Relaxed structures from a DFT study of the hcp Ru(0001) / 12.3 S atoms per nm² / hcp Ru(0001) junction

They can include metastable forms and reference structures, such as a clean host or a free molecule. Learned potentials proposed many of the starting structures, and made any amorphous part.

The stack (Ru90S7), relaxed in r2SCAN under constraints:
97
Lattice="8.1127 0 0 -4.0563 7.0258 0 0 0 35" pbc="T T F"
Ru 0 1.561 6.5
Ru 2.704 1.561 6.5
Ru 5.408 1.561 6.5
Ru -1.352 3.903 6.5
Ru 1.352 3.903 6.5
Ru 4.056 3.903 6.5
Ru -2.704 6.245 6.5
Ru 0 6.245 6.5
Ru 2.704 6.245 6.5
Ru 0 0 8.631
Ru 2.704 0 8.631
Ru 5.408 0 8.631
Ru -1.352 2.342 8.631
Ru 1.352 2.342 8.631
Ru 4.056 2.342 8.631
Ru -2.704 4.684 8.631
Ru 0 4.684 8.631
Ru 2.704 4.684 8.631
Ru -0.002 1.559 10.739
Ru 5.41 1.559 10.739
Ru -1.352 3.899 10.74
Ru -2.707 6.246 10.739
Ru 0.003 6.246 10.739
Ru 2.704 6.246 10.739
Ru 2.704 1.56 10.773
Ru 1.351 3.902 10.772
Ru 4.057 3.902 10.772
Ru 0.001 -0.001 12.903
Ru 5.407 -0.001 12.903
Ru -1.352 2.343 12.904
Ru 1.345 2.337 12.889
Ru 4.063 2.337 12.889
Ru 0.001 4.684 12.897
Ru 2.704 4.692 12.889
Ru 5.407 4.684 12.897
Ru -1.352 7.025 12.897
Ru -0.025 1.546 15.011
Ru 5.433 1.546 15.012
Ru 2.704 1.623 14.997
Ru -1.352 3.857 15.027
Ru 1.407 3.87 14.999
Ru 4.001 3.87 15
Ru -2.744 6.266 15.027
Ru 0.04 6.266 15.027
Ru 2.704 6.271 15.013
S 2.704 0.103 16.638
S 0.088 4.633 16.639
S 5.319 4.633 16.639
S 2.704 3.124 17.018
S 0.085 1.61 17.323
S 5.323 1.61 17.323
S 2.704 6.147 17.323
Ru -1.353 2.396 18.913
Ru 1.408 2.377 18.945
Ru 4 2.377 18.945
Ru 2.704 4.621 18.945
Ru -2.678 4.701 18.933
Ru -0.027 4.701 18.933
Ru -4.012 7.002 18.914
Ru -1.353 6.999 18.931
Ru 1.307 7.002 18.914
Ru 2.704 1.538 21.081
Ru -0.009 1.556 21.077
Ru 5.417 1.556 21.077
Ru -1.353 3.892 21.059
Ru 1.33 3.916 21.083
Ru 4.077 3.916 21.083
Ru -2.714 6.251 21.058
Ru 0.008 6.251 21.058
Ru 2.704 6.257 21.079
Ru 1.356 0.777 23.262
Ru 4.051 0.777 23.262
Ru 6.76 0.779 23.258
Ru 0 3.126 23.262
Ru 2.704 3.122 23.263
Ru 5.408 3.126 23.262
Ru -1.353 5.462 23.277
Ru 1.347 5.461 23.263
Ru 4.06 5.461 23.263
Ru -0.001 1.563 25.364
Ru 2.704 1.563 25.364
Ru 5.408 1.563 25.364
Ru -1.353 3.905 25.364
Ru 1.351 3.905 25.364
Ru 4.056 3.905 25.364
Ru -2.705 6.246 25.364
Ru -0.001 6.246 25.364
Ru 2.704 6.246 25.364
Ru 1.351 0.782 27.495
Ru 4.056 0.782 27.495
Ru 6.76 0.782 27.495
Ru -0.001 3.124 27.495
Ru 2.704 3.124 27.495
Ru 5.408 3.124 27.495
Ru -1.353 5.466 27.495
Ru 1.351 5.466 27.495
Ru 4.056 5.466 27.495

The stack (Ru89S7), relaxed in r2SCAN under constraints:
96
Lattice="8.1127 0 0 -4.0563 7.0258 0 0 0 35" pbc="T T F"
Ru 0 1.561 6.5
Ru 2.704 1.561 6.5
Ru 5.408 1.561 6.5
Ru -1.352 3.903 6.5
Ru 1.352 3.903 6.5
Ru 4.056 3.903 6.5
Ru -2.704 6.245 6.5
Ru 0 6.245 6.5
Ru 2.704 6.245 6.5
Ru 0 0 8.631
Ru 2.704 0 8.631
Ru 5.408 0 8.631
Ru -1.352 2.342 8.631
Ru 1.352 2.342 8.631
Ru 4.056 2.342 8.631
Ru -2.704 4.684 8.631
Ru 0 4.684 8.631
Ru 2.704 4.684 8.631
Ru -0.001 1.558 10.744
Ru 2.703 1.56 10.748
Ru 5.409 1.561 10.748
Ru -1.354 3.902 10.746
Ru 4.057 3.903 10.749
Ru -2.707 6.245 10.744
Ru 1.35 3.904 10.767
Ru -0.001 6.243 10.767
Ru 2.709 6.247 10.771
Ru 0.003 0.002 12.923
Ru 2.698 0.007 12.89
Ru 5.413 0.001 12.89
Ru -1.348 2.336 12.893
Ru 1.354 2.333 12.889
Ru 4.043 2.334 12.886
Ru -2.708 4.691 12.894
Ru -0.002 4.683 12.9
Ru 2.708 4.687 12.89
Ru 5.425 1.586 14.944
Ru 4.088 3.906 14.945
Ru -0.07 1.547 15.044
Ru 2.749 1.586 15.026
Ru -1.378 3.888 14.995
Ru 1.346 3.961 15.01
Ru -2.751 6.191 15.046
Ru 0.048 6.209 15.011
Ru 2.707 6.245 15.05
S 1.359 2.401 16.619
S -1.294 7.003 16.621
S 6.541 0.983 16.911
S 4.126 5.176 16.913
S 1.198 5.374 16.962
S -1.381 3.884 17.301
Ru 2.656 4.742 18.831
Ru 1.382 6.953 18.829
Ru 1.295 2.308 18.879
Ru 6.795 2.268 18.864
Ru 0.03 4.699 18.881
Ru 5.365 4.75 18.865
Ru -1.407 6.993 18.88
Ru 4.051 7.02 18.958
S 3.839 2.227 19.191
Ru -0.042 1.546 21.009
Ru 5.378 1.542 20.993
Ru -1.389 3.88 21.036
Ru 1.32 3.891 21
Ru 4.026 3.886 20.994
Ru -2.737 6.216 21.009
Ru -0.025 6.221 20.999
Ru 2.671 6.225 21.004
Ru 2.638 1.522 21.071
Ru -0.031 4.666 23.139
Ru 2.669 4.661 23.135
Ru 1.314 7.007 23.134
Ru 4.016 7.002 23.146
Ru 1.306 2.326 23.169
Ru 4.019 2.319 23.155
Ru 6.719 2.319 23.156
Ru 5.369 4.659 23.156
Ru -1.388 6.993 23.169
Ru -0.039 1.538 25.271
Ru 2.665 1.538 25.271
Ru 5.369 1.538 25.271
Ru -1.391 3.88 25.271
Ru 1.313 3.88 25.271
Ru 4.017 3.88 25.271
Ru -2.743 6.222 25.271
Ru -0.039 6.222 25.271
Ru 2.665 6.222 25.271
Ru 1.313 2.319 27.402
Ru 4.017 2.319 27.402
Ru 6.721 2.319 27.402
Ru -0.039 4.66 27.402
Ru 2.665 4.66 27.402
Ru 5.369 4.66 27.402
Ru -1.391 7.002 27.402
Ru 1.313 7.002 27.402
Ru 4.017 7.002 27.402

The stack (Ru90S7), relaxed in r2SCAN under constraints:
97
Lattice="8.1127 0 0 -4.0563 7.0258 0 0 0 35" pbc="T T F"
Ru 0 1.561 6.5
Ru 2.704 1.561 6.5
Ru 5.408 1.561 6.5
Ru -1.352 3.903 6.5
Ru 1.352 3.903 6.5
Ru 4.056 3.903 6.5
Ru -2.704 6.245 6.5
Ru 0 6.245 6.5
Ru 2.704 6.245 6.5
Ru 0 0 8.631
Ru 2.704 0 8.631
Ru 5.408 0 8.631
Ru -1.352 2.342 8.631
Ru 1.352 2.342 8.631
Ru 4.056 2.342 8.631
Ru -2.704 4.684 8.631
Ru 0 4.684 8.631
Ru 2.704 4.684 8.631
Ru -0.001 1.562 10.74
Ru -1.351 3.898 10.739
Ru -2.706 6.247 10.742
Ru 2.707 6.255 10.746
Ru 2.698 1.556 10.769
Ru 5.415 1.557 10.754
Ru 1.348 3.898 10.774
Ru 4.061 3.902 10.763
Ru 0.001 6.247 10.755
Ru 0.015 0.007 12.912
Ru 1.355 2.337 12.921
Ru 4.062 2.318 12.866
Ru -1.343 2.351 12.908
Ru -2.687 4.689 12.901
Ru -0.01 4.684 12.898
Ru 2.691 4.7 12.854
Ru -1.36 7.013 12.898
Ru 1.345 7.02 12.918
Ru 4.072 3.869 14.852
Ru 5.443 1.537 15.012
Ru -0.019 1.568 15.03
Ru 2.72 1.617 15.025
Ru -1.397 3.866 15.04
Ru 1.44 3.884 15.033
Ru 0.037 6.259 15.038
Ru 2.733 6.26 14.959
Ru -2.787 6.191 15.116
S 0.065 4.649 16.639
S 2.685 0.056 16.65
S 2.713 3.13 16.897
S 3.711 5.905 17.048
S 5.358 1.476 17.316
S 0.115 1.724 17.346
Ru 4.872 3.94 17.298
Ru -1.356 2.397 18.93
Ru 2.823 4.743 18.935
Ru 2.752 0.031 18.979
Ru -0.027 0.125 18.98
Ru 1.503 2.423 18.983
Ru 0.195 4.762 18.977
Ru 4.077 2.267 19.099
S -2.107 4.88 19.14
Ru 1.391 7.023 19.091
Ru 0.049 1.626 21.131
Ru 2.715 1.558 21.141
Ru 5.443 1.577 21.144
Ru -1.304 3.927 21.104
Ru 1.427 3.932 21.113
Ru -2.698 6.251 21.088
Ru 0.035 6.254 21.143
Ru 2.758 6.254 21.113
Ru 4.084 3.91 21.184
Ru 0.035 0.023 23.268
Ru 2.735 0.007 23.288
Ru 5.441 0.009 23.27
Ru -1.314 2.356 23.27
Ru 1.387 2.362 23.278
Ru 4.091 2.352 23.269
Ru -2.67 4.698 23.253
Ru 0.043 4.704 23.279
Ru 2.742 4.7 23.259
Ru 0.034 1.573 25.389
Ru 2.738 1.573 25.389
Ru 5.443 1.573 25.389
Ru -1.318 3.915 25.389
Ru 1.386 3.915 25.389
Ru 4.091 3.915 25.389
Ru -2.67 6.257 25.389
Ru 0.034 6.257 25.389
Ru 2.738 6.257 25.389
Ru 0.034 0.012 27.52
Ru 2.738 0.012 27.52
Ru 5.443 0.012 27.52
Ru -1.318 2.354 27.52
Ru 1.386 2.354 27.52
Ru 4.091 2.354 27.52
Ru -2.67 4.696 27.52
Ru 0.034 4.696 27.52
Ru 2.738 4.696 27.52

The stack (Ru91S7), relaxed in r2SCAN under constraints:
98
Lattice="8.1127 0 0 -4.0563 7.0258 0 0 0 35" pbc="T T F"
Ru 0 1.561 6.5
Ru 2.704 1.561 6.5
Ru 5.408 1.561 6.5
Ru -1.352 3.903 6.5
Ru 1.352 3.903 6.5
Ru 4.056 3.903 6.5
Ru -2.704 6.245 6.5
Ru 0 6.245 6.5
Ru 2.704 6.245 6.5
Ru 0 0 8.631
Ru 2.704 0 8.631
Ru 5.408 0 8.631
Ru -1.352 2.342 8.631
Ru 1.352 2.342 8.631
Ru 4.056 2.342 8.631
Ru -2.704 4.684 8.631
Ru 0 4.684 8.631
Ru 2.704 4.684 8.631
Ru 2.702 1.563 10.738
Ru 5.41 1.558 10.75
Ru 0.004 6.245 10.75
Ru -0.005 1.571 10.754
Ru -1.348 3.901 10.77
Ru 1.341 3.901 10.754
Ru 4.049 3.901 10.753
Ru 2.698 6.25 10.757
Ru -2.705 6.253 10.752
Ru 5.403 4.689 12.848
Ru 2.748 0.012 12.899
Ru 5.401 0.005 12.893
Ru 8.085 0.026 12.897
Ru 1.357 2.34 12.891
Ru 4.069 2.3 12.899
Ru 6.738 2.345 12.926
Ru -0.014 4.702 12.925
Ru 2.669 4.695 12.896
Ru 4.024 3.866 14.88
Ru -2.687 6.293 14.88
Ru 0.024 1.614 14.967
Ru 2.704 1.561 15.029
Ru -1.422 3.945 14.967
Ru 1.319 3.859 14.964
Ru 2.736 6.226 15.149
Ru 5.414 1.658 15.159
Ru -0.081 6.191 15.16
S 5.392 0.01 16.701
S 0.196 0.097 16.724
S 2.718 4.465 16.724
Ru 5.09 4.869 17.058
S 5.553 2.713 17.286
S -0.923 5.545 17.287
S 2.821 1.494 17.454
S 0.253 2.975 17.554
Ru -1.21 2.213 19.125
Ru 4.226 2.23 19.123
Ru 0.185 4.624 19.126
Ru 2.922 4.616 19.076
Ru -3.887 6.869 19.073
Ru -1.172 6.935 19.123
Ru 1.556 6.908 19.132
Ru 1.572 2.215 19.203
Ru -2.492 4.562 19.428
Ru 6.956 0.666 21.23
Ru 1.55 5.355 21.231
Ru 1.526 0.662 21.278
Ru 4.252 0.668 21.259
Ru 0.189 3.014 21.33
Ru 2.893 3.033 21.278
Ru 4.235 5.362 21.32
Ru 5.618 2.975 21.358
Ru -1.119 5.359 21.357
Ru -1.155 2.215 23.442
Ru 1.546 2.23 23.417
Ru 4.242 2.223 23.414
Ru 0.209 4.577 23.443
Ru 2.89 4.581 23.444
Ru -3.874 6.916 23.444
Ru -1.156 6.925 23.414
Ru 1.55 6.911 23.442
Ru -2.516 4.576 23.471
Ru 1.545 0.67 25.556
Ru 4.249 0.67 25.556
Ru 6.954 0.67 25.556
Ru 0.193 3.012 25.556
Ru 2.897 3.012 25.556
Ru 5.601 3.012 25.556
Ru -1.159 5.354 25.556
Ru 1.545 5.354 25.556
Ru 4.249 5.354 25.556
Ru -1.159 2.231 27.687
Ru 1.545 2.231 27.687
Ru 4.249 2.231 27.687
Ru -2.511 4.573 27.687
Ru 0.193 4.573 27.687
Ru 2.897 4.573 27.687
Ru -3.863 6.915 27.687
Ru -1.159 6.915 27.687
Ru 1.545 6.915 27.687

The stack (Ru88S7), relaxed in r2SCAN under constraints:
95
Lattice="8.1127 0 0 -4.0563 7.0258 0 0 0 35" pbc="T T F"
Ru 0 1.561 6.5
Ru 2.704 1.561 6.5
Ru 5.408 1.561 6.5
Ru -1.352 3.903 6.5
Ru 1.352 3.903 6.5
Ru 4.056 3.903 6.5
Ru -2.704 6.245 6.5
Ru 0 6.245 6.5
Ru 2.704 6.245 6.5
Ru 0 0 8.631
Ru 2.704 0 8.631
Ru 5.408 0 8.631
Ru -1.352 2.342 8.631
Ru 1.352 2.342 8.631
Ru 4.056 2.342 8.631
Ru -2.704 4.684 8.631
Ru 0 4.684 8.631
Ru 2.704 4.684 8.631
Ru 0.002 1.56 10.747
Ru 2.702 1.565 10.733
Ru 4.056 3.904 10.746
Ru 5.409 1.557 10.754
Ru -1.354 3.908 10.763
Ru 1.353 3.903 10.783
Ru -2.704 6.244 10.753
Ru 0.004 6.247 10.755
Ru 2.702 6.243 10.769
Ru 2.703 0 12.887
Ru 1.344 2.345 12.904
Ru 4.055 2.348 12.879
Ru 6.748 2.342 12.867
Ru 0.001 4.671 12.898
Ru 2.708 4.673 12.9
Ru 5.387 4.697 12.899
Ru 1.371 7.012 12.914
Ru 4.052 7.023 12.905
Ru -0.029 1.57 14.939
Ru 2.728 1.558 14.943
Ru -1.383 3.891 14.943
Ru 0.014 6.254 14.936
Ru 5.403 1.588 15.006
Ru 4.07 3.862 14.971
Ru 1.248 3.83 15.144
Ru -2.658 6.231 15.092
Ru 2.664 6.213 15.086
S -0.024 0.098 16.668
S 2.894 0.075 16.688
S 2.733 4.491 16.711
S -0.336 3.807 16.984
S 5.498 1.691 17.321
Ru -1.022 2.451 18.809
Ru -4 6.95 18.932
Ru 5.496 0.156 19.033
Ru 2.819 0.4 18.952
Ru 4.348 2.646 19.023
Ru 2.533 4.755 18.967
Ru -0.124 5.015 18.975
S 1.497 2.459 19.251
S -2.715 4.934 19.259
Ru 0.08 1.713 21.101
Ru 2.809 1.822 21.129
Ru 5.531 1.765 21.112
Ru -1.283 4.083 21.114
Ru 2.747 6.406 21.106
Ru -2.623 6.472 21.136
Ru 0.039 6.502 21.098
Ru 1.335 4.129 21.154
Ru 4.101 4.128 21.152
Ru 5.475 0.206 23.249
Ru -1.28 2.534 23.247
Ru 1.408 2.547 23.242
Ru -2.639 4.895 23.247
Ru 0.066 0.189 23.269
Ru 2.774 0.224 23.272
Ru 4.138 2.559 23.263
Ru 0.035 4.905 23.253
Ru 2.739 4.889 23.252
Ru 0.062 1.77 25.373
Ru 2.766 1.77 25.373
Ru 5.47 1.77 25.373
Ru -1.29 4.112 25.373
Ru 1.414 4.112 25.373
Ru 4.118 4.112 25.373
Ru -2.642 6.454 25.373
Ru 0.062 6.454 25.373
Ru 2.766 6.454 25.373
Ru 0.062 0.209 27.504
Ru 2.766 0.209 27.504
Ru 5.47 0.209 27.504
Ru -1.29 2.551 27.504
Ru 1.414 2.551 27.504
Ru 4.118 2.551 27.504
Ru -2.642 4.893 27.504
Ru 0.062 4.893 27.504
Ru 2.766 4.893 27.504

One of the parted halves (Ru45S3), relaxed in r2SCAN with the first 18 atoms held:
48
Lattice="8.1127 0 0 -4.0563 7.0258 0 0 0 35" pbc="T T F"
Ru 0 1.561 6.5
Ru 2.704 1.561 6.5
Ru 5.408 1.561 6.5
Ru -1.352 3.903 6.5
Ru 1.352 3.903 6.5
Ru 4.056 3.903 6.5
Ru -2.704 6.245 6.5
Ru 0 6.245 6.5
Ru 2.704 6.245 6.5
Ru 0 0 8.631
Ru 2.704 0 8.631
Ru 5.408 0 8.631
Ru -1.352 2.342 8.631
Ru 1.352 2.342 8.631
Ru 4.056 2.342 8.631
Ru -2.704 4.684 8.631
Ru 0 4.684 8.631
Ru 2.704 4.684 8.631
Ru 0.001 1.56 10.764
Ru 2.704 1.559 10.763
Ru 5.408 1.56 10.764
Ru -1.352 3.901 10.763
Ru 1.351 3.902 10.764
Ru 4.057 3.902 10.764
Ru -2.705 6.244 10.764
Ru 0.001 6.244 10.764
Ru 2.704 6.243 10.763
Ru 2.704 0 12.898
Ru -1.352 2.342 12.898
Ru 1.352 2.341 12.903
Ru 4.056 2.341 12.903
Ru -2.704 4.683 12.903
Ru 0 4.683 12.903
Ru 2.704 4.684 12.899
Ru -4.056 7.025 12.903
Ru 1.352 7.025 12.903
Ru -0.006 1.563 14.984
Ru 2.704 1.552 14.985
Ru 5.414 1.563 14.984
Ru -1.352 3.894 14.985
Ru 1.357 3.905 14.985
Ru 4.052 3.905 14.984
Ru -2.699 6.247 14.985
Ru -0.005 6.247 14.984
Ru 2.704 6.236 14.986
S 2.705 -0.001 16.699
S 6.76 2.341 16.699
S 2.704 4.682 16.699

One of the parted halves (Ru45S4), relaxed in r2SCAN with the first 18 atoms held:
49
Lattice="8.1127 0 0 -4.0563 7.0258 0 0 0 35" pbc="T T F"
Ru 0 1.561 25.328
Ru 2.704 1.561 25.328
Ru 5.408 1.561 25.328
Ru -1.353 3.903 25.328
Ru 1.352 3.903 25.328
Ru 4.056 3.903 25.328
Ru -2.705 6.245 25.328
Ru 0 6.245 25.328
Ru 2.704 6.245 25.328
Ru 0 0 27.459
Ru 2.704 0 27.459
Ru 5.408 0 27.459
Ru -1.353 2.342 27.459
Ru 1.352 2.342 27.459
Ru 4.056 2.342 27.459
Ru -2.705 4.684 27.459
Ru 0 4.684 27.459
Ru 2.704 4.684 27.459
S 4.056 0.78 17.219
S 0 1.292 17.256
S -1.586 4.038 17.254
S 1.586 4.038 17.254
Ru 1.386 2.324 18.833
Ru 6.726 2.324 18.833
Ru 0 4.72 18.835
Ru 2.745 0.022 18.986
Ru 5.369 0.022 18.985
Ru 4.056 2.296 18.984
Ru 2.766 4.721 19.016
Ru 5.347 4.721 19.016
Ru 4.056 6.952 19.015
Ru 0 1.57 21.041
Ru 2.691 1.569 21.036
Ru 5.421 1.569 21.036
Ru -1.346 3.898 21.043
Ru 1.346 3.898 21.043
Ru 0 6.229 21.036
Ru 4.056 3.899 21.109
Ru -2.702 6.247 21.11
Ru 2.702 6.248 21.11
Ru 0 0.012 23.187
Ru 2.708 0.003 23.215
Ru 5.403 0.003 23.215
Ru -1.35 2.343 23.204
Ru 1.349 2.343 23.204
Ru 4.056 2.336 23.214
Ru -2.694 4.677 23.187
Ru 0 4.682 23.203
Ru 2.693 4.677 23.187

One of the parted halves (Ru45S4), relaxed in r2SCAN with the first 18 atoms held:
49
Lattice="8.1127 0 0 -4.0563 7.0258 0 0 0 35" pbc="T T F"
Ru 0 1.561 6.5
Ru 2.704 1.561 6.5
Ru 5.408 1.561 6.5
Ru -1.352 3.903 6.5
Ru 1.352 3.903 6.5
Ru 4.056 3.903 6.5
Ru -2.704 6.245 6.5
Ru 0 6.245 6.5
Ru 2.704 6.245 6.5
Ru 0 0 8.631
Ru 2.704 0 8.631
Ru 5.408 0 8.631
Ru -1.352 2.342 8.631
Ru 1.352 2.342 8.631
Ru 4.056 2.342 8.631
Ru -2.704 4.684 8.631
Ru 0 4.684 8.631
Ru 2.704 4.684 8.631
Ru 1.352 3.911 10.747
Ru 0.006 6.242 10.733
Ru -0.01 1.568 10.771
Ru 2.711 1.56 10.767
Ru 5.416 1.563 10.768
Ru -1.352 3.902 10.76
Ru 4.064 3.907 10.764
Ru -2.702 6.238 10.763
Ru 2.701 6.244 10.756
Ru 1.355 2.347 12.843
Ru -0.002 0.005 12.877
Ru 5.407 0.014 12.921
Ru 4.049 2.347 12.872
Ru 0.006 4.681 12.903
Ru 2.721 4.664 12.897
Ru 5.407 4.673 12.909
Ru -1.34 7.023 12.868
Ru 6.746 2.365 12.961
Ru 2.642 1.516 14.941
Ru 1.379 3.881 14.948
Ru 0.007 1.517 14.969
Ru 0.013 6.237 14.97
Ru -2.688 6.292 14.95
Ru 2.723 6.282 14.957
Ru 5.456 1.498 15.136
Ru 4.016 3.903 15.096
Ru -1.314 3.927 15.16
S 3.853 2.194 16.684
S 0.252 4.732 16.711
S -2.792 4.889 16.704
S 6.923 0.712 16.76

One of the parted halves (Ru45S3), relaxed in r2SCAN with the first 18 atoms held:
48
Lattice="8.1127 0 0 -4.0563 7.0258 0 0 0 35" pbc="T T F"
Ru 0 1.561 6.5
Ru 2.704 1.561 6.5
Ru 5.408 1.561 6.5
Ru -1.352 3.903 6.5
Ru 1.352 3.903 6.5
Ru 4.056 3.903 6.5
Ru -2.704 6.245 6.5
Ru 0 6.245 6.5
Ru 2.704 6.245 6.5
Ru 0 0 8.631
Ru 2.704 0 8.631
Ru 5.408 0 8.631
Ru -1.352 2.342 8.631
Ru 1.352 2.342 8.631
Ru 4.056 2.342 8.631
Ru -2.704 4.684 8.631
Ru 0 4.684 8.631
Ru 2.704 4.684 8.631
Ru -0.001 1.559 10.764
Ru 2.705 1.559 10.764
Ru 5.409 1.559 10.763
Ru -1.352 3.901 10.764
Ru 1.352 3.901 10.763
Ru 4.056 3.901 10.764
Ru -2.704 6.243 10.763
Ru -0.001 6.243 10.764
Ru 2.705 6.243 10.764
Ru 5.408 -0.001 12.899
Ru 1.352 2.341 12.898
Ru 4.057 2.34 12.903
Ru 6.76 2.341 12.903
Ru -2.704 4.683 12.899
Ru 0 4.682 12.903
Ru 2.704 4.683 12.903
Ru -4.056 7.024 12.903
Ru -1.352 7.024 12.903
Ru 0.005 1.562 14.985
Ru 2.699 1.563 14.984
Ru 5.408 1.552 14.986
Ru -1.357 3.904 14.985
Ru 1.352 3.893 14.986
Ru 4.061 3.904 14.985
Ru -2.704 6.236 14.986
Ru 0.005 6.246 14.985
Ru 2.699 6.246 14.985
S 1.353 2.339 16.7
S 5.409 4.681 16.7
S 1.352 7.023 16.699

One of the parted halves (Ru45S4), relaxed in r2SCAN with the first 18 atoms held:
49
Lattice="8.1127 0 0 -4.0563 7.0258 0 0 0 35" pbc="T T F"
Ru 0 1.561 25.328
Ru 2.704 1.561 25.328
Ru 5.408 1.561 25.328
Ru -1.353 3.903 25.328
Ru 1.352 3.903 25.328
Ru 4.056 3.903 25.328
Ru -2.705 6.245 25.328
Ru 0 6.245 25.328
Ru 2.704 6.245 25.328
Ru 0 0 27.459
Ru 2.704 0 27.459
Ru 5.408 0 27.459
Ru -1.353 2.342 27.459
Ru 1.352 2.342 27.459
Ru 4.056 2.342 27.459
Ru -2.705 4.684 27.459
Ru 0 4.684 27.459
Ru 2.704 4.684 27.459
S 4.056 0.78 17.219
S 0 1.292 17.256
S -1.586 4.039 17.254
S 1.586 4.039 17.254
Ru 1.386 2.324 18.833
Ru 6.726 2.324 18.833
Ru 0 4.72 18.835
Ru 2.744 0.022 18.986
Ru 5.369 0.022 18.985
Ru 4.056 2.297 18.984
Ru 2.766 4.722 19.016
Ru 5.346 4.722 19.016
Ru 4.056 6.952 19.015
Ru 0 1.57 21.041
Ru 2.691 1.569 21.036
Ru 5.421 1.569 21.036
Ru -1.346 3.899 21.043
Ru 1.346 3.899 21.043
Ru 0 6.229 21.036
Ru 4.056 3.9 21.109
Ru -2.702 6.248 21.11
Ru 2.702 6.248 21.11
Ru 0 0.012 23.187
Ru 2.708 0.003 23.215
Ru 5.403 0.003 23.215
Ru -1.35 2.343 23.204
Ru 1.349 2.343 23.204
Ru 4.056 2.336 23.214
Ru -2.694 4.677 23.187
Ru 0 4.682 23.203
Ru 2.693 4.677 23.187

One of the parted halves (Ru45S4), relaxed in r2SCAN with the first 18 atoms held:
49
Lattice="8.1127 0 0 -4.0563 7.0258 0 0 0 35" pbc="T T F"
Ru 0 1.561 6.5
Ru 2.704 1.561 6.5
Ru 5.408 1.561 6.5
Ru -1.352 3.903 6.5
Ru 1.352 3.903 6.5
Ru 4.056 3.903 6.5
Ru -2.704 6.245 6.5
Ru 0 6.245 6.5
Ru 2.704 6.245 6.5
Ru 0 0 8.631
Ru 2.704 0 8.631
Ru 5.408 0 8.631
Ru -1.352 2.342 8.631
Ru 1.352 2.342 8.631
Ru 4.056 2.342 8.631
Ru -2.704 4.684 8.631
Ru 0 4.684 8.631
Ru 2.704 4.684 8.631
Ru 0.006 1.558 10.733
Ru -2.705 6.252 10.746
Ru 2.7 1.56 10.756
Ru 5.411 1.554 10.763
Ru -1.345 3.902 10.767
Ru 1.359 3.904 10.768
Ru 4.046 3.91 10.771
Ru 0.007 6.248 10.764
Ru 2.704 6.243 10.76
Ru -2.702 4.688 12.843
Ru -1.34 2.339 12.867
Ru 4.054 2.346 12.877
Ru 1.35 2.355 12.92
Ru -0.007 4.688 12.872
Ru -4.051 7.022 12.904
Ru -1.336 7.006 12.897
Ru 1.35 7.015 12.909
Ru 2.689 4.707 12.961
Ru -1.413 3.857 14.939
Ru -2.677 6.222 14.948
Ru 0.012 1.554 14.969
Ru 2.723 1.598 14.955
Ru 5.423 1.608 14.95
Ru 4.062 3.858 14.968
Ru 1.398 3.84 15.136
Ru -0.041 6.244 15.096
Ru 2.742 6.269 15.158
S 0.25 0.048 16.709
S 5.319 0.205 16.703
S -0.206 4.536 16.685
S 2.866 3.053 16.759

One of the parted halves (Ru45S3), relaxed in r2SCAN with the first 18 atoms held:
48
Lattice="8.1127 0 0 -4.0563 7.0258 0 0 0 35" pbc="T T F"
Ru 0 1.561 25.328
Ru 2.704 1.561 25.328
Ru 5.408 1.561 25.328
Ru -1.353 3.903 25.328
Ru 1.352 3.903 25.328
Ru 4.056 3.903 25.328
Ru -2.705 6.245 25.328
Ru 0 6.245 25.328
Ru 2.704 6.245 25.328
Ru 0 0 27.459
Ru 2.704 0 27.459
Ru 5.408 0 27.459
Ru -1.353 2.342 27.459
Ru 1.352 2.342 27.459
Ru 4.056 2.342 27.459
Ru -2.705 4.684 27.459
Ru 0 4.684 27.459
Ru 2.704 4.684 27.459
S -0.001 1.563 17.261
S 4.057 3.905 17.26
S 0 6.246 17.261
Ru -0.001 0.009 18.974
Ru -1.348 2.34 18.976
Ru 1.347 2.34 18.975
Ru 4.056 2.35 18.974
Ru -0.001 4.693 18.975
Ru 2.709 4.681 18.976
Ru 5.403 4.682 18.976
Ru -1.348 7.023 18.976
Ru 1.346 7.023 18.976
Ru -0.001 1.561 21.061
Ru 2.704 1.562 21.057
Ru 5.408 1.562 21.057
Ru -1.353 3.904 21.058
Ru 1.351 3.903 21.058
Ru 4.056 3.903 21.061
Ru -2.705 6.246 21.057
Ru -0.001 6.245 21.062
Ru 2.704 6.246 21.057
Ru -0.001 0.002 23.197
Ru 2.703 0.001 23.196
Ru 5.409 0.001 23.196
Ru -1.353 2.343 23.196
Ru 1.352 2.343 23.196
Ru 4.056 2.344 23.197
Ru -2.704 4.685 23.196
Ru -0.001 4.685 23.197
Ru 2.703 4.685 23.196
